Relaxed surfaces of Tm2Mo2C3 (C2/m)

Miller indices refer to the conventional cell with roughly a = 11.3 Å, b = 3.4 Å, c = 5.6 Å, beta = 108.8°. A slab's termination, or an adsorbate's site, needn't be the most stable one. Unless it was free, the lattice is the bulk crystal's, which may come from another functional.

A (001) slab with CO added as an adsorbate (13 C, 8 Mo, 1 O and 8 Tm atoms), relaxed in RPBE with the first 16 atoms held:
30
Lattice="1.6884 5.6624 0 -6.7536 0 0 0 0 24.1178" pbc="T T F"
Tm -5.065 2.504 6.522
Tm -1.688 2.504 6.522
C -3.377 4.416 6.748
C 0 4.416 6.748
Mo -5.065 5.424 7.439
Mo -1.688 5.424 7.439
C -3.377 1.738 8.082
C 0 1.738 8.082
Mo -3.377 3.649 8.85
Mo 0 3.649 8.85
C -5.065 4.822 9.448
C -1.688 4.822 9.448
Tm -5.065 1.03 9.838
Tm -1.688 1.03 9.838
Tm -5.065 4.327 11.78
Tm -1.688 4.327 11.78
C -5.083 0.559 12.195
C -1.678 0.555 12.203
Mo -3.374 1.712 12.774
Mo -0.012 1.63 12.938
C -3.334 3.607 13.465
C -0.057 3.569 13.55
Mo -3.302 5.526 14.211
Mo -0.082 5.509 14.194
C -3.362 1.006 14.915
C -0.009 1.063 15.144
Tm -1.765 2.907 15.184
Tm -5.067 3.022 15.158
C -5.076 5.315 15.397
O -0.014 2.009 16.206

A (001) slab (12 C, 8 Mo and 8 Tm atoms), relaxed in RPBE with the first 16 atoms held:
28
Lattice="1.6884 5.6624 0 -6.7536 0 0 0 0 24.1178" pbc="T T F"
Tm -5.065 2.504 6.522
Tm -1.688 2.504 6.522
C -3.377 4.416 6.748
C 0 4.416 6.748
Mo -5.065 5.424 7.439
Mo -1.688 5.424 7.439
C -3.377 1.738 8.082
C 0 1.738 8.082
Mo -3.377 3.649 8.85
Mo 0 3.649 8.85
C -5.065 4.822 9.448
C -1.688 4.822 9.448
Tm -5.065 1.03 9.838
Tm -1.688 1.03 9.838
Tm -5.065 4.327 11.78
Tm -1.688 4.327 11.78
C -5.065 0.532 12.171
C -1.688 0.534 12.171
Mo -3.376 1.708 12.768
Mo 0 1.708 12.767
C -3.377 3.617 13.537
C -0.001 3.617 13.536
Mo -3.377 5.594 14.18
Mo 0.001 5.594 14.179
C -3.376 0.94 14.87
C 0.001 0.94 14.869
Tm -5.065 2.852 15.097
Tm -1.688 2.851 15.098
